Relaxed structures: R-3 BaSnF6(11-20) on R-3 ZnPdF6(12-32)

2 cells of BaSnF6(11-20) on 1 of ZnPdF6(12-32), with [0001] along [2-201]; the film is strained by −0.3% and −2.5% in the plane and +1.2% along its normal. The learned potential PET-MAD placed the film on the substrate, for up to three pairs of terminations. DFT then relaxed up to 6 Å on each side of the interface, with the rest of the substrate held and the rest of the film rigid, and the same atoms of each slab alone.

The interface (10 Ba, 132 F, 12 Pd, 10 Sn and 12 Zn atoms), relaxed in r2SCAN+rVV10:
176
Lattice="7.2283 0 0 2.5923 8.3181 0 0 0 51.84" pbc="T T F"
F 2.709 4.639 6.841
F 2.356 7.28 6.772
F 7.507 5.689 7.47
Pd 2.137 5.933 8.033
F 6.149 8.084 8.2
F 3.198 2.372 8.416
Zn 5.901 6.197 8.422
F 3.997 6.15 8.606
F 1.118 0.745 8.889
F 8.702 7.311 9.291
F 1.877 4.564 9.414
Pd 2.911 0.956 9.584
Zn 6.593 0.812 9.764
F 6.836 2.773 9.916
F 6.596 5.484 10.046
F 4.706 1.132 10.256
F 4.452 3.932 10.461
F 5.262 7.721 10.8
F 2.248 2.135 10.932
Pd 6.204 4.038 11.245
Zn 2.581 4.089 11.195
F 2.956 6.026 11.519
F 7.277 0.411 11.552
F 7.965 4.205 11.993
F 7.722 7.116 12.017
F 5.844 2.607 12.461
F 5.543 5.34 12.491
Zn 5.85 7.316 12.715
Pd 9.483 7.301 12.774
F 3.275 3.635 13.048
F 3.624 0.929 13.073
F 4.014 7.511 13.498
F 1.171 2.014 13.574
F 6.197 0.278 13.998
F 1.91 5.89 14.023
Pd 2.933 2.227 14.311
Zn 6.547 2.227 14.311
F 6.897 4.175 14.624
F 6.548 6.882 14.599
F 4.695 2.44 15.048
F 4.444 5.26 15.124
F 2.242 3.525 15.549
F 2.591 0.818 15.574
Zn 2.592 5.473 15.862
Pd 6.206 5.473 15.862
F 7.229 1.81 16.149
F 2.943 7.422 16.175
F 7.969 5.686 16.599
F 5.125 0.189 16.675
F 5.865 4.065 17.124
F 5.515 6.771 17.099
Zn 3.273 0.402 17.412
Pd 6.888 0.402 17.412
F 3.624 2.351 17.725
F 3.275 5.057 17.7
F 1.422 0.615 18.149
F 1.171 3.436 18.226
F 6.197 1.7 18.65
F 9.138 7.312 18.675
Pd 2.933 3.649 18.963
Zn 6.547 3.649 18.963
F 6.897 5.598 19.276
F 6.548 8.304 19.251
F 4.695 3.862 19.7
F 4.444 6.683 19.776
F 2.591 2.241 20.226
F 2.242 4.947 20.201
Pd 6.202 6.894 20.497
Zn 2.603 6.884 20.557
F 0.344 0.532 20.836
F 7.228 3.235 20.819
F 7.959 7.087 21.249
F 5.169 1.63 21.33
F 5.815 5.463 21.709
F 5.511 8.181 21.732
Zn 3.297 1.817 22.044
Pd 6.923 1.827 22.086
F 3.611 3.762 22.393
F 3.228 6.452 22.405
F 1.454 2.02 22.813
F 8.367 4.786 23.015
F 6.639 0.424 23.367
F 6.276 3.107 23.385
Zn 6.469 5.062 23.511
Pd 2.927 4.993 23.691
F 4.077 1.329 23.764
F 6.939 6.881 23.979
F 4.718 5.199 24.393
F 4.516 8.11 24.444
F 2.612 3.638 24.933
F 2.263 6.233 25.009
Pd 3.713 0.008 25.126
Zn 2.689 8.136 25.12
F 5.507 0.212 25.774
F 3.159 1.394 26.267
F 5.992 7.123 26.543
F 0.75 0.253 26.909
F 6.259 4.393 27.228
F 3.619 5.763 27.596
F 5.783 1.753 27.822
F 3.598 3.241 28.301
F 8.484 7.392 28.297
Sn 4.906 4.696 28.615
Sn 7.08 0.603 28.676
Ba 3.55 0.557 28.8
Ba 8.525 4.756 28.761
F 1.188 2.041 28.889
F 6.097 6.202 29.143
F 3.751 7.816 29.63
F 6.083 3.625 29.805
F 3.731 5.104 30.187
F 6.028 0.878 30.316
F 3.631 2.261 30.921
F 8.545 6.415 30.919
F 1.224 3.712 31.316
F 6.105 7.889 31.363
F 1.199 1.144 31.957
F 6.106 5.306 32.002
Sn 2.424 2.619 32.435
Ba 6.031 2.641 32.407
Ba 3.721 6.774 32.379
Sn 7.335 6.782 32.436
F 3.642 4.113 32.85
F 8.552 8.272 32.85
F 3.654 1.526 33.513
F 8.564 5.685 33.513
F 1.205 2.966 33.938
F 6.115 7.125 33.938
F 1.19 0.183 34.607
F 6.1 4.342 34.607
F 5.967 1.622 35.031
F 3.649 5.781 35.031
F 3.661 3.199 35.694
F 8.571 7.358 35.694
Ba 3.583 0.538 36.124
Sn 7.198 0.536 36.124
Sn 4.88 4.695 36.124
Ba 8.493 4.697 36.124
F 1.187 2.034 36.552
F 6.097 6.192 36.552
F 6.109 3.606 37.215
F 3.791 7.765 37.215
F 5.978 0.886 37.641
F 3.66 5.045 37.641
F 3.645 2.263 38.31
F 8.555 6.422 38.31
F 1.194 3.701 38.734
F 6.104 7.86 38.734
F 1.206 1.119 39.396
F 6.116 5.278 39.396
Sn 2.427 2.612 39.811
Sn 7.337 6.771 39.811
Ba 6.041 2.615 39.888
Ba 3.722 6.774 39.888
F 3.661 4.081 40.276
F 8.571 8.24 40.276
F 3.637 1.493 40.898
F 8.547 5.652 40.898
F 1.227 2.967 41.338
F 6.137 7.127 41.338
F 1.137 0.202 42.102
F 6.048 4.361 42.102
F 6.015 1.62 42.481
F 3.697 5.779 42.481
F 3.695 3.168 43.199
F 8.605 7.327 43.199
Ba 3.565 0.509 43.443
Ba 8.475 4.668 43.443
Sn 7.185 0.559 43.678
Sn 4.867 4.718 43.678
F 1.198 2.072 44.065
F 6.108 6.231 44.065
F 6.18 3.705 44.706
F 3.861 7.864 44.706
F 5.808 0.842 45.041
F 3.49 5.001 45.041

The strained slab of R-3 BaSnF6(11-20) alone (10 Ba, 60 F and 10 Sn atoms), relaxed in r2SCAN+rVV10:
80
Lattice="7.2283 0 0 2.5923 8.3181 0 0 0 32" pbc="T T F"
F 1.349 0.219 7.108
F 6.26 4.377 7.109
F 5.908 1.526 7.452
F 3.59 5.685 7.452
F 3.659 3.154 8.093
F 8.57 7.313 8.093
Sn 7.214 0.507 8.478
Sn 4.896 4.667 8.478
Ba 3.6 0.554 8.689
Ba 8.51 4.713 8.689
F 1.163 2.056 8.937
F 6.074 6.215 8.937
F 6.072 3.604 9.664
F 3.754 7.763 9.664
F 6.034 0.867 10.045
F 3.715 5.026 10.046
F 3.631 2.248 10.789
F 8.541 6.407 10.789
F 1.226 3.724 11.227
F 6.136 7.883 11.227
F 1.202 1.14 11.859
F 6.113 5.299 11.859
Sn 2.435 2.609 12.317
Ba 6.048 2.608 12.253
Ba 3.73 6.767 12.253
Sn 7.345 6.768 12.317
F 3.654 4.102 12.727
F 8.564 8.261 12.727
F 3.665 1.515 13.39
F 8.576 5.674 13.39
F 1.216 2.955 13.815
F 6.127 7.114 13.815
F 1.201 0.172 14.484
F 6.112 4.332 14.484
F 5.978 1.611 14.908
F 3.66 5.77 14.908
F 3.672 3.188 15.571
F 8.582 7.347 15.571
Ba 3.594 0.527 16.001
Sn 7.209 0.525 16.001
Sn 4.891 4.684 16.001
Ba 8.504 4.686 16.001
F 1.198 2.023 16.429
F 6.109 6.182 16.429
F 6.121 3.595 17.092
F 3.803 7.754 17.092
F 5.989 0.876 17.517
F 3.671 5.035 17.517
F 3.656 2.252 18.186
F 8.567 6.411 18.186
F 1.205 3.69 18.61
F 6.115 7.849 18.61
F 1.217 1.108 19.273
F 6.127 5.267 19.273
Sn 2.438 2.601 19.688
Sn 7.349 6.76 19.688
Ba 6.052 2.605 19.765
Ba 3.734 6.764 19.765
F 3.673 4.07 20.152
F 8.583 8.229 20.152
F 3.648 1.482 20.774
F 8.559 5.641 20.774
F 1.238 2.957 21.215
F 6.149 7.116 21.215
F 1.149 0.191 21.978
F 6.059 4.35 21.978
F 6.027 1.61 22.357
F 3.709 5.769 22.357
F 3.706 3.157 23.075
F 8.617 7.316 23.075
Ba 3.577 0.498 23.319
Ba 8.487 4.657 23.319
Sn 7.196 0.548 23.555
Sn 4.878 4.707 23.555
F 1.209 2.061 23.941
F 6.12 6.22 23.941
F 6.191 3.694 24.583
F 3.873 7.853 24.583
F 5.819 0.831 24.918
F 3.502 4.99 24.918
